Relaxed point defects in Sc2Te3 (Fddd)

Each is one defect in a periodic cell, named by the atoms that it adds and removes. Nearby atoms may have rearranged, and its site needn't be the most stable one. Unless it was free, the lattice is the bulk crystal's, which may come from another functional.

One interstitial Cl atom (ClSc24Te36, charge +1), loosely relaxed in HSE06:
61
Lattice="0 -11.6613 0 0 -5.8307 12.3406 -12.3824 -5.8307 0" pbc="T T T"
Sc -11.368 -16.116 0.842
Te -3.099 -13.121 1.034
Te -11.363 -7.352 1.024
Te -7.185 -7.431 1.034
Te -3.088 -7.281 1.018
Te -11.242 -13.225 1.141
Te -7.306 -13.185 1.129
Sc -7.22 -10.282 1.074
Sc -3.138 -4.375 1.086
Cl -9.046 -16.412 1.849
Te -0.953 -10.216 2.981
Sc -1.026 -13.15 3.055
Sc -5.146 -13.106 3.096
Te -5.099 -10.211 3.05
Te -9.305 -10.104 3.068
Sc -5.139 -7.309 3.052
Sc -1.05 -7.285 3.09
Sc -9.246 -7.013 3.11
Te -5.24 -4.376 3.078
Te -1.021 -4.387 3.069
Sc -9.268 -12.955 3.258
Te -8.894 -15.882 4.453
Te -11.339 -18.922 5.107
Te -3.089 -13.143 5.122
Sc -7.195 -10.13 5.075
Te -3.112 -7.303 5.119
Sc -3.135 -4.386 5.058
Sc -11.621 -16.024 5.248
Te -11.46 -13.099 5.19
Te -7.122 -12.974 5.204
Te -7.161 -7.272 5.161
Te -9.281 -10.202 7.149
Sc -9.27 -19 7.208
Te -9.262 -16.026 7.239
Te -5.179 -16.007 7.171
Te -5.12 -10.179 7.198
Te -1.109 -4.366 7.15
Sc -5.104 -13.087 7.273
Te -1.155 -10.207 7.285
Sc -1.115 -7.273 7.254
Sc -11.438 -10.184 9.129
Te -11.367 -18.906 9.216
Te -7.207 -18.949 9.249
Sc -3.138 -16.028 9.21
Te -11.371 -13.117 9.238
Sc -7.195 -10.21 9.183
Sc -11.48 -15.995 9.305
Sc -7.101 -16.029 9.315
Te -7.232 -13.124 9.254
Te -3.048 -13.113 9.301
Sc -3.195 -10.198 9.339
Te -3.165 -7.276 9.293
Te -9.368 -10.195 11.057
Te -9.277 -16.048 11.222
Te -1.061 -16.021 11.244
Sc -9.3 -18.951 11.251
Te -5.109 -16.054 11.339
Sc -5.162 -13.128 11.286
Te -1.076 -10.204 11.333
Sc -1.059 -7.286 11.279
Te -5.23 -10.217 11.351

One interstitial Cl atom (ClSc24Te36, charge -1), relaxed in HSE06:
61
Lattice="0 -11.6613 0 0 -5.8307 12.3406 -12.3824 -5.8307 0" pbc="T T T"
Te -3.423 -13.62 0.937
Te -7.269 -13.151 1.037
Te -11.381 -13.143 1.047
Cl -1.818 -11.13 1.009
Te -11.371 -7.267 1.045
Te -7.172 -7.343 1.042
Sc -11.741 -16.034 1.121
Sc -7.176 -10.244 1.061
Te -3.044 -7.543 1.062
Sc -3.062 -4.689 1.081
Sc -1.261 -12.877 2.847
Te -9.356 -16.031 2.959
Te -5.065 -10.296 3.046
Sc -5.239 -13.233 3.112
Sc -9.311 -13.136 3.075
Te -9.26 -10.202 3.064
Sc -5.11 -7.363 3.075
Sc -9.283 -7.271 3.097
Te -5.193 -4.505 3.107
Te -1.008 -4.306 3.077
Sc -0.976 -7.198 3.177
Te -0.951 -10.056 3.638
Sc -7.133 -10.226 5.045
Te -11.339 -18.905 5.085
Te -3.119 -13.157 5.078
Te -7.187 -7.321 5.101
Sc -3.073 -4.404 5.079
Te -11.272 -13.057 5.201
Te -7.251 -13.139 5.158
Te -3.075 -7.289 5.17
Sc -11.112 -16.003 5.258
Te -9.154 -10.191 7.099
Te -0.99 -4.374 7.106
Sc -9.261 -18.929 7.17
Te -5.166 -16.018 7.172
Sc -5.15 -13.116 7.216
Te -5.155 -10.214 7.231
Te -9.165 -16.009 7.307
Te -0.95 -10.164 7.29
Sc -0.993 -7.264 7.277
Sc -3.06 -16.007 9.128
Sc -11.152 -10.227 9.064
Te -7.183 -18.978 9.239
Te -11.298 -18.906 9.187
Te -3.062 -13.101 9.213
Sc -7.141 -16.068 9.331
Sc -11.312 -15.998 9.311
Te -7.211 -13.158 9.263
Sc -7.223 -10.231 9.28
Sc -3.055 -10.186 9.291
Te -3.108 -7.245 9.271
Te -11.393 -13.092 9.377
Te -0.808 -15.723 10.867
Sc -9.285 -18.981 11.249
Te -9.227 -16.056 11.34
Te -5.065 -16.094 11.307
Sc -5.118 -13.193 11.276
Te -5.142 -10.323 11.293
Te -9.321 -10.199 11.301
Te -1.039 -10.037 11.331
Sc -1.182 -6.999 11.439
